Relaxed structures from a DFT study of these cases:
- Sn on Ga's site with added H near the interface of amorphous HfO2 on amorphous InGaZnO4
- Sn on Ga's site near the interface of amorphous HfO2 on amorphous InGaZnO4

They can include metastable forms and reference structures, such as a clean host or a free molecule. Learned potentials proposed many of the starting structures, and made any amorphous part.

A periodic cell (Ga19HHf40In20O160SnZn20), relaxed in r2SCAN:
261
Lattice="11 0 0 0 11 0 0 0 26.3517" pbc="T T T"
O 7.886 1.048 0.061
O 6.037 8.392 0.109
In 1.695 9.308 0.261
O 4.367 5.695 0.42
O 5.189 0.085 0.478
Ga 0.848 4.32 0.702
O 3.416 8.257 0.667
O 10.357 5.569 0.827
In 9.567 2.098 0.903
Zn 5.218 2.031 0.991
O 0.165 7.942 1.145
O 7.629 9.768 1.532
O 7.162 5.391 1.619
Zn 6.936 7.431 1.563
In 4.849 9.548 1.81
In 1.878 1.024 1.912
In 9.668 9.491 1.916
O 0.723 10.265 1.909
O 0.719 2.808 1.961
O 1.817 5.353 1.983
Zn 7.244 0.588 2.064
Ga 8.977 5.462 2.144
O 3.641 2.15 2.199
In 3.621 6.581 2.173
O 8.73 7.399 2.324
O 6.574 2.412 2.376
Ga 0.652 6.766 2.494
O 9.201 3.634 2.6
O 9.226 0.858 2.688
O 5.332 7.727 2.781
O 3.222 10.447 2.833
Zn 2.962 3.773 2.914
Zn 6.2 4.235 2.913
O 1.978 7.832 3.147
O 5.862 10.813 3.42
O 4.496 4.898 3.479
O 10.443 5.881 3.597
Ga 1.676 9.63 3.606
Zn 4.272 0.944 3.701
Zn 8.127 2.417 3.821
In 0.072 3.805 3.764
O 10.183 9.23 4.012
O 1.219 0.603 4.106
O 7.479 5.839 4.425
In 9.041 7.435 4.506
In 10.18 0.353 4.604
O 1.958 3.966 4.576
In 5.702 7.107 4.742
Ga 6.824 10.308 4.883
O 6.756 3.139 5.05
O 3.597 6.787 4.989
O 7.243 8.554 5.093
O 10.163 2.625 5.184
O 8.168 0.586 5.28
O 3.712 1.774 5.359
O 2.07 9.467 5.475
In 3.565 4.774 5.604
Ga 7.152 4.714 5.868
In 2.018 0.716 6.117
Zn 5.389 2.101 6.094
Ga 2.941 7.99 6.154
O 5.929 0.054 6.333
O 5.556 5.54 6.337
O 10.979 10.886 6.534
O 4.68 8.441 6.77
Ga 10.606 3.095 6.925
Zn 0.516 9.028 6.934
H 9.074 9.029 6.987
Ga 7.719 1.038 7.083
Sn 9.605 6.373 7.251
O 1.656 7.431 7.346
O 0.016 4.824 7.363
O 8.199 4.837 7.376
Ga 4.857 10.118 7.508
O 0.998 2.02 7.64
O 3.185 4.539 7.634
O 9.662 8.541 7.58
O 6.411 2.246 7.723
Zn 5.55 6.938 7.721
O 3.148 10.792 7.737
O 9.174 2.22 7.757
Zn 1.626 5.629 8.187
O 8.391 10.759 8.201
In 10.379 0.483 8.497
O 7.228 7.246 8.63
In 7.768 3.486 8.944
O 0.68 9.685 8.936
O 5.75 10.383 9.07
Zn 1.999 2.372 9.214
In 7.63 9.165 9.241
Ga 4.168 4.566 9.289
O 4.507 6.472 9.27
O 10.34 6.661 9.266
Ga 2.442 10.111 9.338
Zn 5.496 1.39 9.436
O 3.928 2.707 9.575
O 6.077 4.497 10.033
Ga 10.914 8.358 10.009
O 3.655 8.938 10.031
O 2.397 5.427 10.137
O 7.16 1.99 10.29
O 2.196 0.567 10.361
O 10.089 0.997 10.47
O 9.059 3.98 10.549
In 6.345 6.596 10.548
Ga 3.158 7.175 10.566
O 9.309 9.045 10.607
Ga 9.672 5.703 10.718
O 1.283 2.823 10.979
O 1.391 7.914 11.058
O 6.533 8.752 11.065
Ga 4.983 9.85 11.096
O 5.097 0.683 11.312
In 8.279 0.65 11.355
Zn 0.66 0.637 11.592
In 3.436 1.869 11.606
O 8.219 6.44 11.569
Zn 6.749 3.331 11.722
Ga 1.71 4.454 11.679
O 0 5.257 11.91
O 4.557 6.767 11.885
O 3.503 3.94 12.149
In 9.903 3.223 12.385
In 8.594 8.438 12.534
O 0.312 9.968 12.568
O 4.291 9.442 12.784
O 7.943 2.167 12.885
Ga 4.479 5.249 12.888
Ga 1.061 8.33 12.946
O 8.053 10.491 13.014
O 6.194 4.532 13.143
O 10.789 1.569 13.224
O 2.678 1.034 13.347
O 2.021 6.696 13.426
O 10.397 7.511 13.384
Zn 5.543 8.25 13.493
O 1.188 3.936 13.598
Zn 7.79 5.765 13.687
O 7.234 7.589 13.815
O 9.404 4.582 13.966
Zn 10.293 10.713 13.954
Hf 0.212 5.738 14.122
Zn 3.304 10.324 14.148
Hf 1.44 2.137 14.464
Hf 7.434 0.965 14.61
O 4.265 5.52 14.717
O 1.872 8.862 14.725
O 5.664 2.255 15.053
Hf 2.994 7.14 15.255
O 4.724 8.213 15.318
Hf 5.675 4.232 15.392
O 8.984 10.873 15.373
O 0.69 0.316 15.519
O 8.442 2.346 15.712
O 7.353 5.189 15.661
O 6.106 10.831 15.722
O 2.893 2.626 15.85
O 1.643 5.674 15.813
O 0.108 2.789 15.937
O 10.19 6.012 15.908
O 3.372 10.728 16.06
Hf 9.194 4.257 16.181
Hf 4.534 1.266 16.515
Hf 10.013 1.149 16.563
Hf 1.321 9.733 16.704
Hf 5.846 9.043 16.771
O 7.522 8.048 16.911
O 2.413 7.854 17.13
O 10.813 8.259 17.117
O 5.388 4.266 17.327
Hf 0.601 6.41 17.433
Hf 1.769 3.343 17.481
O 10.89 4.337 17.646
O 10.482 10.597 17.817
O 8.31 4.605 17.948
O 5.097 7.401 17.904
O 5.857 1.462 18.035
Hf 6.747 6.099 18.134
Hf 9.045 8.749 18.122
O 9.333 1.974 18.287
O 3.474 2.268 18.265
O 2.255 10.261 18.346
O 2.117 5.14 18.545
O 5.107 9.913 18.526
O 7.959 10.394 18.551
O 1.029 1.974 18.663
Hf 3.548 8.491 19
Hf 5.222 3.207 19.146
O 8.118 7.177 19.183
Hf 9.826 3.772 19.289
O 10.589 6.124 19.309
Hf 9.667 0.416 19.631
Hf 6.311 0.241 19.741
Hf 2.56 0.835 19.677
O 5.838 5.285 19.686
O 1.666 7.764 19.679
O 9.977 8.918 19.967
O 6.845 2.499 20.164
O 4.562 1.261 20.374
Hf 1.383 5.756 20.361
O 8.63 4.774 20.521
O 0.507 0.157 20.608
O 4.264 7.585 20.646
O 2.994 9.915 20.611
O 9.692 2.196 20.743
O 0.423 4.025 20.719
O 4.16 3.817 20.779
O 8.11 0.156 20.919
Hf 9.258 6.685 20.893
Hf 0.794 9.111 21.026
O 2.268 1.98 21.386
O 5.982 9.91 21.44
Hf 4.672 5.707 21.57
Hf 7.545 3.536 21.73
O 0.159 7.011 21.741
Hf 0.374 2.227 21.865
O 7.902 7.812 21.852
O 2.55 5.921 21.974
Hf 4.179 9.215 22.245
Hf 4.125 2.318 22.313
O 6.505 5.192 22.273
Hf 7.894 9.761 22.385
O 2.073 8.679 22.599
O 10.066 9.528 22.57
O 4.031 0.215 22.842
O 8.944 5.609 22.848
O 6.168 2.412 22.876
O 5.074 7.375 23.08
O 8.745 2.853 23.22
O 4.141 4.268 23.199
O 0.596 0.797 23.45
Hf 1.528 6.947 23.433
O 0.42 3.382 23.515
Hf 7.242 6.71 23.551
O 8.512 0.104 24.011
O 7.236 8.755 24.108
O 3.252 2.102 24.301
Hf 9.691 4.398 24.32
Hf 10.396 10.39 24.368
Hf 7.337 1.961 24.547
O 3.96 9.255 24.504
O 6.118 0.293 24.574
O 0.09 6.006 24.574
O 2.943 6.32 24.693
Hf 4.123 0.226 24.872
O 5.877 5.833 24.867
O 0.614 8.614 24.894
Hf 1.195 2.038 24.995
Hf 3.973 4.332 25.161
O 8.479 6.373 25.238
Hf 4.569 7.405 25.296
O 8.209 3.607 25.539
O 5.541 3.062 25.73
Hf 10.149 7.258 25.843
Hf 7.274 10.005 25.788
O 10.81 0.761 25.932
O 10.719 3.301 25.909
O 9.292 9.232 25.897
O 2.236 3.676 26.003
O 2.381 0.36 26.134
Zn 6.792 4.759 26.202

A periodic cell (Ga19HHf40In20O160SnZn20), relaxed in r2SCAN:
261
Lattice="11 0 0 0 11 0 0 0 26.3517" pbc="T T T"
O 7.914 1.087 0.038
O 6.03 8.454 0.06
In 1.659 9.364 0.255
O 4.325 5.747 0.391
O 5.185 0.154 0.496
O 3.384 8.31 0.637
Ga 0.786 4.338 0.708
O 10.317 5.611 0.838
In 9.614 2.062 0.937
Zn 5.161 2.099 1.004
O 0.128 7.988 1.136
O 7.177 5.466 1.371
Zn 6.917 7.464 1.517
O 7.655 9.805 1.493
In 4.822 9.593 1.787
O 0.712 10.293 1.926
Zn 7.199 0.627 2.015
In 1.869 1.042 1.965
O 0.672 2.82 1.984
O 1.757 5.375 1.971
In 9.656 9.479 1.957
Ga 8.893 5.514 2.143
In 3.563 6.612 2.132
O 3.607 2.176 2.232
O 6.508 2.478 2.406
O 8.69 7.434 2.365
Ga 0.608 6.801 2.482
O 9.174 3.703 2.621
O 9.189 0.906 2.721
Zn 6.14 4.39 2.676
O 5.284 7.765 2.705
Zn 2.871 3.801 2.901
O 3.233 10.479 2.855
O 1.974 7.836 3.123
O 4.413 4.91 3.395
O 5.893 10.822 3.414
O 10.432 5.965 3.642
Ga 1.704 9.625 3.623
Zn 4.322 0.991 3.715
Zn 8.085 2.421 3.752
In 0.013 3.874 3.807
O 7.143 5.686 3.918
O 10.211 9.217 4.022
O 1.239 0.578 4.134
In 10.201 0.344 4.64
O 1.917 3.997 4.596
In 5.67 7.079 4.634
In 9.067 7.442 4.582
Ga 6.847 10.254 4.872
O 3.623 6.759 5.027
O 7.227 8.471 5.035
O 10.246 2.582 5.213
O 6.992 2.999 5.243
O 8.213 0.469 5.299
O 3.769 1.823 5.39
Ga 7.244 4.758 5.508
O 2.148 9.433 5.473
In 3.607 4.724 5.568
O 8.74 5.726 5.935
In 2.069 0.673 6.118
Zn 5.458 2.095 6.153
Ga 3.028 7.982 6.207
O 5.947 0.025 6.312
O 5.712 5.498 6.282
O 0.049 10.779 6.547
O 4.768 8.421 6.796
Ga 10.657 3.073 6.942
O 9.762 7.906 6.852
Zn 0.527 8.888 6.889
Ga 7.774 0.963 7.084
H 9.142 8.632 7.051
O 1.783 7.436 7.427
O 10.918 4.789 7.543
Ga 4.9 10.108 7.516
O 1.04 1.978 7.627
O 3.224 4.557 7.604
Zn 5.651 6.88 7.667
O 3.177 10.748 7.742
O 6.479 2.162 7.79
O 9.205 2.164 7.76
Sn 9.145 5.974 7.889
O 8.524 10.509 8.013
Zn 1.611 5.61 8.117
In 10.425 0.425 8.469
O 7.389 7.236 8.58
In 7.843 3.548 8.946
O 0.64 9.584 8.922
O 5.807 10.401 9.064
Zn 2.028 2.337 9.203
O 4.588 6.491 9.225
Ga 4.184 4.579 9.275
In 7.587 9.211 9.309
Ga 2.419 10.059 9.312
Zn 5.546 1.418 9.476
O 10.319 6.691 9.491
O 3.942 2.715 9.581
O 3.669 8.94 10.041
O 6.065 4.505 10.074
O 2.451 5.419 10.114
Ga 10.938 8.373 10.155
O 2.173 0.521 10.335
O 7.222 2.025 10.296
O 10.116 0.937 10.43
Ga 3.188 7.164 10.541
In 6.33 6.579 10.596
O 9.289 9.07 10.63
O 8.97 3.967 10.85
Ga 9.658 5.685 10.928
O 1.339 2.804 10.976
O 1.454 7.923 11.12
O 6.491 8.706 11.051
Ga 4.963 9.829 11.148
O 5.075 0.663 11.3
In 8.331 0.711 11.393
Zn 0.664 0.6 11.591
In 3.426 1.871 11.596
Zn 6.903 3.435 11.727
Ga 1.739 4.447 11.655
O 8.184 6.483 11.661
O 4.535 6.74 11.861
O 0.087 5.277 11.979
O 3.475 3.929 12.241
In 9.94 3.217 12.569
In 8.628 8.47 12.579
O 0.266 9.91 12.559
O 7.937 2.167 12.949
Ga 4.483 5.259 12.907
O 4.345 9.435 12.861
Ga 1.095 8.305 12.996
O 7.958 10.496 12.987
O 10.791 1.49 13.224
O 6.215 4.57 13.175
O 2.656 1.006 13.326
O 10.423 7.484 13.414
O 2.065 6.678 13.486
O 1.115 3.858 13.651
Zn 5.638 8.398 13.709
Zn 7.782 5.825 13.77
O 7.305 7.669 13.917
O 9.403 4.63 14.027
Zn 10.287 10.672 13.973
Hf 0.281 5.723 14.177
Zn 3.318 10.333 14.178
Hf 1.445 2.072 14.507
Hf 7.378 0.957 14.605
O 4.31 5.55 14.743
O 1.902 8.861 14.734
O 5.621 2.246 15.066
Hf 3.067 7.166 15.3
O 8.925 10.852 15.342
Hf 5.689 4.224 15.397
O 0.626 0.287 15.517
O 4.77 8.265 15.471
O 8.4 2.342 15.718
O 7.364 5.179 15.709
O 6.039 10.82 15.725
O 2.873 2.622 15.868
O 1.7 5.672 15.851
O 0.065 2.764 15.951
O 10.235 5.991 15.955
O 3.251 10.787 16.07
Hf 9.217 4.245 16.2
Hf 9.94 1.135 16.542
Hf 4.522 1.236 16.537
Hf 1.318 9.729 16.702
O 7.569 7.816 16.892
Hf 6.02 9.089 16.952
O 10.834 8.241 17.102
O 2.439 7.856 17.157
O 5.387 4.305 17.334
Hf 1.767 3.321 17.508
Hf 0.638 6.408 17.457
O 10.907 4.313 17.688
O 10.366 10.562 17.772
O 5.89 1.512 18.021
O 8.329 4.558 17.971
O 5.185 7.483 18.015
Hf 6.792 6.076 18.099
Hf 9.03 8.665 18.094
O 9.295 1.902 18.297
O 3.474 2.26 18.279
O 7.584 10.084 18.275
O 2.152 10.251 18.385
O 4.941 10.04 18.497
O 2.138 5.113 18.572
O 1.005 1.94 18.681
Hf 3.554 8.508 19.005
Hf 5.235 3.239 19.155
O 8.153 7.137 19.218
Hf 9.828 3.684 19.29
O 10.611 6.166 19.313
Hf 9.843 0.36 19.637
Hf 6.301 0.259 19.672
Hf 2.594 0.823 19.693
O 5.859 5.281 19.691
O 1.685 7.751 19.685
O 10 9.058 19.9
O 6.855 2.522 20.18
O 4.586 1.281 20.376
Hf 1.386 5.742 20.368
O 8.667 4.722 20.518
O 3.018 9.921 20.613
O 8.146 0.056 20.685
O 0.606 0.157 20.653
O 9.781 2.114 20.727
O 0.403 4.033 20.738
O 4.271 7.606 20.657
O 4.16 3.841 20.779
Hf 9.265 6.62 20.907
Hf 0.829 9.097 21.014
O 2.293 2.009 21.376
O 6.002 9.951 21.421
Hf 4.662 5.738 21.555
Hf 7.504 3.596 21.739
O 0.152 7.038 21.737
O 7.94 7.825 21.826
Hf 0.408 2.234 21.888
O 2.542 5.941 21.976
Hf 4.132 2.35 22.32
O 6.49 5.253 22.27
Hf 4.198 9.253 22.254
Hf 7.917 9.771 22.301
O 10.091 9.563 22.521
O 2.087 8.699 22.595
O 4.054 0.257 22.845
O 8.923 5.604 22.827
O 6.178 2.441 22.892
O 8.797 2.846 23.118
O 5.068 7.438 23.076
O 4.137 4.291 23.197
Hf 1.517 6.976 23.431
O 0.624 0.812 23.461
O 0.451 3.399 23.533
Hf 7.227 6.77 23.544
O 8.532 0.148 23.93
O 7.245 8.82 24.04
O 3.24 2.132 24.303
Hf 9.715 4.388 24.262
Hf 10.405 10.394 24.335
Hf 7.408 1.932 24.481
O 3.951 9.308 24.499
O 6.131 0.32 24.584
O 0.077 6.014 24.561
O 2.924 6.351 24.676
O 5.846 5.896 24.83
Hf 4.135 0.27 24.882
O 0.615 8.627 24.874
Hf 1.202 2.041 25.025
Hf 3.924 4.369 25.16
O 8.462 6.46 25.191
Hf 4.543 7.448 25.285
O 8.187 3.629 25.393
O 5.475 3.123 25.755
Hf 10.136 7.274 25.823
O 9.287 9.251 25.828
Hf 7.295 10.02 25.759
O 10.814 0.742 25.926
O 10.677 3.299 25.915
O 2.195 3.702 26.018
Zn 6.773 4.736 26.049
O 2.385 0.403 26.146

A periodic cell (Ga19HHf40In20O160SnZn20, charge +1, net moment 1 μB), relaxed in r2SCAN:
261
Lattice="11 0 0 0 11 0 0 0 26.3517" pbc="T T T"
O 7.881 1.094 0.037
O 6.038 8.453 0.089
In 1.736 9.34 0.235
O 5.178 0.09 0.437
O 3.455 8.24 0.618
Ga 0.851 4.372 0.673
O 4.474 5.259 0.729
O 10.356 5.646 0.83
Zn 5.116 2.005 0.93
In 9.58 2.155 0.856
O 0.211 7.988 1.106
O 7.662 9.828 1.499
O 7.231 5.61 1.597
Zn 6.99 7.649 1.608
In 4.803 9.612 1.823
In 9.713 9.552 1.83
O 0.733 10.335 1.829
In 1.871 1.081 1.919
O 0.699 2.86 1.94
O 1.816 5.419 1.93
Zn 7.209 0.666 1.998
Zn 5.758 4.42 2.106
O 3.62 2.204 2.216
O 6.473 2.599 2.22
Ga 9.004 5.616 2.217
In 3.611 6.627 2.167
O 8.79 7.549 2.34
O 9.241 3.775 2.53
Ga 0.655 6.815 2.486
O 9.123 1.046 2.707
O 5.319 7.78 2.757
Zn 2.94 3.867 2.873
O 3.199 10.503 2.859
O 1.999 7.883 3.103
O 5.871 10.964 3.338
Zn 7.955 2.708 3.476
O 4.531 4.939 3.514
O 10.443 5.989 3.631
Ga 1.604 9.659 3.598
Zn 4.248 1.024 3.759
In 0.033 3.856 3.77
O 10.317 9.358 3.909
O 1.186 0.634 4.084
O 1.916 4.092 4.522
O 7.678 5.957 4.536
In 9.057 7.683 4.497
In 10.137 0.444 4.564
In 5.719 7.031 4.679
Ga 6.694 10.343 4.864
O 3.612 6.768 4.999
O 7.149 8.596 4.973
O 7.215 2.959 5.233
O 10.222 2.663 5.265
O 8.193 0.322 5.438
O 3.577 1.94 5.377
O 2.082 9.445 5.453
In 3.587 4.722 5.572
Ga 7.237 4.705 5.79
O 5.52 0.022 6.098
In 1.974 0.639 6.09
Ga 2.983 7.985 6.159
O 5.614 5.439 6.279
Ga 7.837 1.742 6.532
Zn 5.022 1.935 6.499
O 9.825 7.724 6.473
O 10.969 10.799 6.498
O 4.738 8.322 6.827
Zn 0.417 8.876 6.818
Ga 10.666 3.192 6.981
H 8.628 10.069 7.093
O 8.191 4.746 7.384
O 1.769 7.501 7.444
Ga 4.838 10.028 7.466
O 0.98 2.006 7.633
O 3.183 4.526 7.623
O 10.911 4.925 7.554
O 6.42 2.2 7.699
O 9.186 2.226 7.748
Zn 5.638 6.807 7.7
O 3.131 10.744 7.726
Sn 9.359 6.337 7.783
O 8.639 10.315 8.03
Zn 1.662 5.681 8.125
In 10.402 0.48 8.426
O 7.466 7.133 8.562
O 0.559 9.611 8.917
In 7.767 3.422 9.036
O 5.83 10.339 8.956
Zn 2.057 2.281 9.164
Ga 4.158 4.512 9.287
O 4.626 6.395 9.28
In 7.54 9.104 9.303
Ga 2.366 9.997 9.259
Zn 5.559 1.277 9.432
O 3.98 2.628 9.504
O 10.283 6.849 9.526
O 3.642 8.871 9.955
O 6.102 4.398 10.104
O 2.433 5.407 10.133
O 2.171 0.457 10.311
O 7.193 1.879 10.319
Ga 10.89 8.543 10.285
O 10.07 0.978 10.4
O 9.093 4.002 10.574
In 6.335 6.475 10.645
Ga 3.165 7.135 10.57
O 9.178 9.168 10.724
O 1.371 2.747 10.942
Ga 9.689 5.72 10.89
O 6.408 8.624 11.025
O 1.434 7.935 11.134
Ga 4.887 9.754 11.114
O 5.063 0.574 11.259
In 8.334 0.529 11.391
Zn 0.649 0.641 11.536
In 3.421 1.785 11.556
Ga 1.744 4.38 11.663
O 8.199 6.438 11.672
Zn 6.701 3.215 11.774
O 4.529 6.699 11.913
O 0.058 5.193 11.958
O 3.549 3.866 12.101
In 9.848 3.177 12.425
O 0.241 9.902 12.489
In 8.589 8.428 12.679
O 4.205 9.346 12.785
O 7.955 2.104 12.89
Ga 4.457 5.178 12.917
Ga 1.088 8.305 13.004
O 7.89 10.438 13.056
O 10.827 1.538 13.182
O 6.191 4.487 13.162
O 2.688 0.978 13.325
O 10.414 7.457 13.382
O 2.031 6.655 13.481
Zn 5.502 8.195 13.498
O 1.266 3.897 13.601
Zn 7.776 5.732 13.727
O 7.19 7.557 13.885
O 9.419 4.552 13.979
Zn 10.396 10.704 13.976
Hf 0.256 5.671 14.146
Zn 3.311 10.289 14.169
Hf 1.487 2.105 14.459
Hf 7.438 0.908 14.627
O 4.268 5.475 14.74
O 1.854 8.837 14.736
O 5.677 2.219 15.057
Hf 3.001 7.092 15.285
O 4.704 8.191 15.326
O 9.032 10.854 15.343
Hf 5.687 4.192 15.406
O 0.708 0.289 15.502
O 8.462 2.319 15.713
O 7.366 5.153 15.67
O 6.112 10.793 15.735
O 2.924 2.605 15.834
O 0.134 2.775 15.913
O 1.668 5.602 15.856
O 10.212 5.982 15.91
O 3.37 10.701 16.062
Hf 9.204 4.231 16.196
Hf 4.542 1.233 16.514
Hf 10.036 1.146 16.558
Hf 1.309 9.705 16.718
Hf 5.848 9.007 16.774
O 7.527 8.016 16.925
O 2.4 7.828 17.136
O 10.808 8.231 17.127
O 5.4 4.265 17.339
Hf 1.786 3.346 17.46
Hf 0.604 6.384 17.454
O 10.897 4.313 17.648
O 10.492 10.581 17.808
O 5.093 7.374 17.903
O 5.868 1.453 18.018
O 8.322 4.603 17.961
Hf 6.763 6.083 18.146
Hf 9.048 8.729 18.132
O 3.483 2.262 18.244
O 9.352 1.977 18.275
O 2.258 10.236 18.342
O 5.111 9.9 18.513
O 7.974 10.385 18.546
O 1.044 1.95 18.618
O 2.123 5.125 18.561
Hf 3.551 8.472 18.992
Hf 5.221 3.196 19.136
O 8.128 7.163 19.195
Hf 9.838 3.782 19.304
O 10.607 6.096 19.326
Hf 9.673 0.42 19.614
Hf 2.567 0.833 19.647
Hf 6.322 0.242 19.724
O 5.869 5.265 19.706
O 1.676 7.749 19.685
O 9.992 8.869 19.973
O 6.859 2.49 20.128
O 4.569 1.276 20.344
Hf 1.404 5.743 20.385
O 8.655 4.786 20.55
O 0.505 0.149 20.594
O 4.271 7.577 20.634
O 2.997 9.917 20.597
O 9.696 2.194 20.733
O 0.444 4.01 20.716
O 4.141 3.84 20.757
O 8.12 0.162 20.905
Hf 9.287 6.71 20.906
Hf 0.805 9.098 21.032
O 2.272 1.979 21.34
O 5.991 9.926 21.416
Hf 4.684 5.706 21.563
Hf 7.525 3.535 21.698
Hf 0.385 2.197 21.839
O 0.195 7.009 21.763
O 7.902 7.837 21.845
O 2.572 5.915 22.008
Hf 4.184 9.262 22.204
Hf 4.112 2.353 22.282
O 6.516 5.208 22.292
Hf 7.901 9.794 22.385
O 2.098 8.67 22.593
O 10.071 9.531 22.558
O 4.041 0.257 22.799
O 6.148 2.416 22.82
O 8.971 5.68 22.856
O 5.071 7.415 23.058
O 8.702 2.886 23.207
O 4.176 4.298 23.204
O 0.615 0.801 23.431
O 0.402 3.377 23.478
Hf 7.249 6.745 23.51
Hf 1.587 6.945 23.465
O 8.522 0.094 24.005
O 7.197 8.768 24.094
O 3.208 2.13 24.232
Hf 9.72 4.393 24.262
Hf 10.41 10.408 24.348
O 3.964 9.332 24.447
O 6.133 0.295 24.527
Hf 7.257 2.03 24.557
O 0.121 6.008 24.564
Hf 4.136 0.315 24.827
O 3.012 6.364 24.818
O 5.835 5.894 24.918
O 0.646 8.627 24.875
Hf 1.199 2.069 24.978
Hf 4.038 4.328 25.185
O 8.471 6.439 25.228
Hf 4.616 7.563 25.191
O 8.207 3.664 25.518
O 5.501 2.898 25.585
Hf 10.191 7.282 25.824
Hf 7.291 10.047 25.754
O 10.797 0.808 25.904
O 10.723 3.363 25.879
O 9.311 9.247 25.869
O 2.239 3.706 25.96
O 2.4 0.399 26.099
Zn 7.116 5.111 26.116
